Relaxed structures from a DFT study of CH2CHI adsorbed on Cu(111)

They can include metastable forms and reference structures, such as a clean host or a free molecule. Learned potentials proposed many of the starting structures, and made any amorphous part.

A slab (C2Cu64H3I), relaxed in rev-vdW-DF2 with the first 32 atoms held:
70
Lattice="10.2041 0 0 -5.102 8.837 0 0 0 22.5" pbc="T T F"
Cu 1.276 0.736 6
Cu 3.826 0.736 6
Cu 6.378 0.736 6
Cu 8.929 0.736 6
Cu 0 2.946 6
Cu 2.551 2.946 6
Cu 5.102 2.946 6
Cu 7.653 2.946 6
Cu -1.276 5.155 6
Cu 1.275 5.155 6
Cu 3.826 5.155 6
Cu 6.378 5.155 6
Cu -2.551 7.364 6
Cu 0 7.364 6
Cu 2.551 7.364 6
Cu 5.102 7.364 6
Cu 0 0 8.083
Cu 2.551 0 8.083
Cu 5.102 0 8.083
Cu 7.653 0 8.083
Cu -1.276 2.209 8.083
Cu 1.275 2.209 8.083
Cu 3.826 2.209 8.083
Cu 6.378 2.209 8.083
Cu -2.551 4.418 8.083
Cu 0 4.418 8.083
Cu 2.551 4.418 8.083
Cu 5.102 4.418 8.083
Cu -3.827 6.628 8.083
Cu -1.276 6.628 8.083
Cu 1.276 6.628 8.083
Cu 3.826 6.628 8.083
Cu 2.514 1.494 10.139
Cu 5.066 1.492 10.147
Cu 7.62 1.494 10.147
Cu 3.794 3.702 10.133
Cu 6.342 3.705 10.143
Cu -2.588 5.915 10.135
Cu 5.069 5.915 10.135
Cu -3.86 8.122 10.14
Cu -1.311 8.119 10.14
Cu 1.24 8.12 10.142
Cu 3.797 8.118 10.134
Cu -0.033 1.499 10.153
Cu -1.305 3.697 10.152
Cu 1.229 3.726 10.207
Cu -0.013 5.899 10.186
Cu 2.501 5.903 10.173
Cu 1.243 0.746 12.195
Cu 3.784 0.761 12.211
Cu 6.328 0.767 12.211
Cu 8.877 0.75 12.195
Cu -0.065 2.945 12.236
Cu 2.535 2.96 12.174
Cu 5.062 2.968 12.213
Cu 7.587 2.963 12.197
Cu -1.356 5.189 12.17
Cu 3.822 5.176 12.175
Cu 6.333 5.182 12.207
Cu -2.597 7.391 12.208
Cu -0.052 7.409 12.191
Cu 2.522 7.417 12.174
Cu 5.061 7.389 12.205
Cu 1.253 5.207 12.42
C 1.444 4.686 14.606
C 1.129 6.017 14.562
H 1.937 6.753 14.618
H 2.456 4.292 14.704
H 0.113 6.38 14.724
I -0.034 3.22 14.986

A slab (C2Cu64H3I), relaxed in rev-vdW-DF2 with the first 32 atoms held:
70
Lattice="10.2041 0 0 -5.102 8.837 0 0 0 22.5" pbc="T T F"
Cu 1.276 0.736 6
Cu 3.826 0.736 6
Cu 6.378 0.736 6
Cu 8.929 0.736 6
Cu 0 2.946 6
Cu 2.551 2.946 6
Cu 5.102 2.946 6
Cu 7.653 2.946 6
Cu -1.276 5.155 6
Cu 1.275 5.155 6
Cu 3.826 5.155 6
Cu 6.378 5.155 6
Cu -2.551 7.364 6
Cu 0 7.364 6
Cu 2.551 7.364 6
Cu 5.102 7.364 6
Cu 0 0 8.083
Cu 2.551 0 8.083
Cu 5.102 0 8.083
Cu 7.653 0 8.083
Cu -1.276 2.209 8.083
Cu 1.275 2.209 8.083
Cu 3.826 2.209 8.083
Cu 6.378 2.209 8.083
Cu -2.551 4.418 8.083
Cu 0 4.418 8.083
Cu 2.551 4.418 8.083
Cu 5.102 4.418 8.083
Cu -3.827 6.628 8.083
Cu -1.276 6.628 8.083
Cu 1.276 6.628 8.083
Cu 3.826 6.628 8.083
Cu 2.518 1.493 10.145
Cu 5.066 1.495 10.143
Cu -1.309 3.701 10.148
Cu 1.245 3.701 10.142
Cu 3.792 3.7 10.143
Cu 6.342 3.702 10.145
Cu -0.035 5.911 10.149
Cu 2.517 5.91 10.147
Cu 5.069 5.909 10.14
Cu -3.858 8.122 10.143
Cu -1.31 8.121 10.145
Cu -0.041 1.49 10.163
Cu 7.627 1.491 10.158
Cu -2.585 5.912 10.15
Cu 1.246 8.119 10.154
Cu 3.787 8.129 10.172
Cu 1.252 0.759 12.2
Cu 3.785 0.761 12.213
Cu 6.316 0.764 12.188
Cu -0.035 2.986 12.2
Cu 2.512 2.97 12.21
Cu 5.059 2.972 12.207
Cu 7.608 2.993 12.197
Cu -1.318 5.184 12.217
Cu 1.23 5.173 12.205
Cu 3.792 5.169 12.199
Cu 6.336 5.18 12.215
Cu -2.589 7.388 12.213
Cu -0.05 7.387 12.206
Cu 2.498 7.366 12.22
Cu 5.076 7.374 12.185
Cu 8.893 0.769 12.262
I 8.645 0.815 14.996
H 4.034 6.982 15.204
C 1.882 7.113 15.228
C 3.126 7.586 15.196
H 0.998 7.752 15.205
H 1.72 6.032 15.289

A slab (C2Cu64H3I), relaxed in rev-vdW-DF2 with the first 32 atoms held:
70
Lattice="10.2041 0 0 -5.102 8.837 0 0 0 22.5" pbc="T T F"
Cu 1.276 0.736 6
Cu 3.826 0.736 6
Cu 6.378 0.736 6
Cu 8.929 0.736 6
Cu 0 2.946 6
Cu 2.551 2.946 6
Cu 5.102 2.946 6
Cu 7.653 2.946 6
Cu -1.276 5.155 6
Cu 1.275 5.155 6
Cu 3.826 5.155 6
Cu 6.378 5.155 6
Cu -2.551 7.364 6
Cu 0 7.364 6
Cu 2.551 7.364 6
Cu 5.102 7.364 6
Cu 0 0 8.083
Cu 2.551 0 8.083
Cu 5.102 0 8.083
Cu 7.653 0 8.083
Cu -1.276 2.209 8.083
Cu 1.275 2.209 8.083
Cu 3.826 2.209 8.083
Cu 6.378 2.209 8.083
Cu -2.551 4.418 8.083
Cu 0 4.418 8.083
Cu 2.551 4.418 8.083
Cu 5.102 4.418 8.083
Cu -3.827 6.628 8.083
Cu -1.276 6.628 8.083
Cu 1.276 6.628 8.083
Cu 3.826 6.628 8.083
Cu 5.07 1.492 10.133
Cu 7.618 1.495 10.143
Cu -1.312 3.706 10.136
Cu 6.345 3.706 10.134
Cu -2.584 5.912 10.141
Cu -0.035 5.909 10.14
Cu 2.516 5.91 10.143
Cu 5.072 5.908 10.135
Cu -1.312 8.12 10.138
Cu 1.24 8.12 10.147
Cu 3.794 8.121 10.147
Cu -0.03 1.488 10.152
Cu 2.505 1.516 10.207
Cu 1.263 3.689 10.187
Cu 3.777 3.693 10.172
Cu -3.86 8.127 10.153
Cu 1.21 0.735 12.234
Cu 3.81 0.749 12.174
Cu 6.337 0.757 12.213
Cu 8.861 0.752 12.195
Cu -0.079 2.98 12.172
Cu 5.099 2.965 12.173
Cu 7.608 2.972 12.207
Cu -1.321 5.181 12.209
Cu 1.224 5.198 12.192
Cu 3.797 5.205 12.176
Cu 6.338 5.179 12.205
Cu -2.583 7.374 12.196
Cu -0.043 7.387 12.211
Cu 2.501 7.393 12.211
Cu 5.05 7.377 12.195
Cu 2.531 2.994 12.419
C 2.694 2.449 14.608
C 2.473 3.798 14.569
H 3.33 4.477 14.621
H 3.677 1.984 14.698
H 1.486 4.232 14.733
I 1.121 1.084 14.98

A slab (C2Cu64H3I), relaxed in rev-vdW-DF2 with the first 32 atoms held:
70
Lattice="10.2041 0 0 -5.102 8.837 0 0 0 22.5" pbc="T T F"
Cu 1.276 0.736 6
Cu 3.826 0.736 6
Cu 6.378 0.736 6
Cu 8.929 0.736 6
Cu 0 2.946 6
Cu 2.551 2.946 6
Cu 5.102 2.946 6
Cu 7.653 2.946 6
Cu -1.276 5.155 6
Cu 1.275 5.155 6
Cu 3.826 5.155 6
Cu 6.378 5.155 6
Cu -2.551 7.364 6
Cu 0 7.364 6
Cu 2.551 7.364 6
Cu 5.102 7.364 6
Cu 0 0 8.083
Cu 2.551 0 8.083
Cu 5.102 0 8.083
Cu 7.653 0 8.083
Cu -1.276 2.209 8.083
Cu 1.275 2.209 8.083
Cu 3.826 2.209 8.083
Cu 6.378 2.209 8.083
Cu -2.551 4.418 8.083
Cu 0 4.418 8.083
Cu 2.551 4.418 8.083
Cu 5.102 4.418 8.083
Cu -3.827 6.628 8.083
Cu -1.276 6.628 8.083
Cu 1.276 6.628 8.083
Cu 3.826 6.628 8.083
Cu 5.068 1.492 10.146
Cu 7.618 1.493 10.146
Cu 3.791 3.703 10.148
Cu 6.343 3.705 10.139
Cu -2.588 5.911 10.145
Cu -0.037 5.911 10.144
Cu 2.519 5.913 10.142
Cu 5.069 5.911 10.143
Cu -3.862 8.117 10.142
Cu -1.311 8.119 10.145
Cu 3.793 8.119 10.146
Cu -0.038 1.501 10.159
Cu 2.517 1.497 10.151
Cu -1.303 3.698 10.162
Cu 1.234 3.695 10.172
Cu 1.24 8.12 10.151
Cu 1.24 0.742 12.185
Cu 8.871 0.747 12.195
Cu 3.789 0.754 12.203
Cu 6.331 0.759 12.216
Cu 2.532 2.969 12.22
Cu 5.068 2.971 12.204
Cu 7.591 2.967 12.198
Cu -1.326 5.196 12.199
Cu 1.237 5.198 12.186
Cu 3.788 5.186 12.2
Cu 6.333 5.18 12.208
Cu -2.594 7.388 12.214
Cu -0.044 7.391 12.214
Cu 2.507 7.388 12.216
Cu 5.059 7.386 12.209
Cu -0.053 2.97 12.263
I -0.021 2.846 15.005
H 2.788 1.363 15.195
C 2.985 2.435 15.237
C 2.023 3.356 15.216
H 2.178 4.434 15.243
H 4.029 2.752 15.307

A slab (C2Cu64H3I), relaxed in rev-vdW-DF2 with the first 32 atoms held:
70
Lattice="10.2041 0 0 -5.102 8.837 0 0 0 22.5" pbc="T T F"
Cu 1.276 0.736 6
Cu 3.826 0.736 6
Cu 6.378 0.736 6
Cu 8.929 0.736 6
Cu 0 2.946 6
Cu 2.551 2.946 6
Cu 5.102 2.946 6
Cu 7.653 2.946 6
Cu -1.276 5.155 6
Cu 1.275 5.155 6
Cu 3.826 5.155 6
Cu 6.378 5.155 6
Cu -2.551 7.364 6
Cu 0 7.364 6
Cu 2.551 7.364 6
Cu 5.102 7.364 6
Cu 0 0 8.083
Cu 2.551 0 8.083
Cu 5.102 0 8.083
Cu 7.653 0 8.083
Cu -1.276 2.209 8.083
Cu 1.275 2.209 8.083
Cu 3.826 2.209 8.083
Cu 6.378 2.209 8.083
Cu -2.551 4.418 8.083
Cu 0 4.418 8.083
Cu 2.551 4.418 8.083
Cu 5.102 4.418 8.083
Cu -3.827 6.628 8.083
Cu -1.276 6.628 8.083
Cu 1.276 6.628 8.083
Cu 3.826 6.628 8.083
Cu 2.514 1.493 10.138
Cu 5.066 1.492 10.147
Cu 7.62 1.493 10.147
Cu 3.794 3.701 10.133
Cu 6.342 3.705 10.143
Cu -2.588 5.915 10.136
Cu 5.069 5.915 10.134
Cu -3.86 8.121 10.14
Cu -1.311 8.118 10.14
Cu 1.24 8.12 10.143
Cu 3.796 8.117 10.135
Cu -0.034 1.499 10.153
Cu -1.305 3.698 10.152
Cu 1.229 3.726 10.207
Cu -0.013 5.898 10.186
Cu 2.501 5.903 10.173
Cu 1.243 0.746 12.196
Cu 8.876 0.749 12.195
Cu 3.783 0.76 12.211
Cu 6.327 0.766 12.211
Cu -0.066 2.945 12.235
Cu 2.534 2.959 12.174
Cu 5.061 2.967 12.213
Cu 7.585 2.962 12.195
Cu -1.356 5.189 12.171
Cu 3.822 5.175 12.174
Cu 6.332 5.182 12.207
Cu -2.598 7.391 12.208
Cu -0.052 7.408 12.191
Cu 2.521 7.415 12.175
Cu 5.061 7.389 12.205
Cu 1.254 5.205 12.42
C 1.421 4.67 14.607
C 1.169 6.015 14.566
H 2.01 6.713 14.621
H 2.415 4.23 14.703
H 0.172 6.425 14.727
I -0.121 3.271 14.982
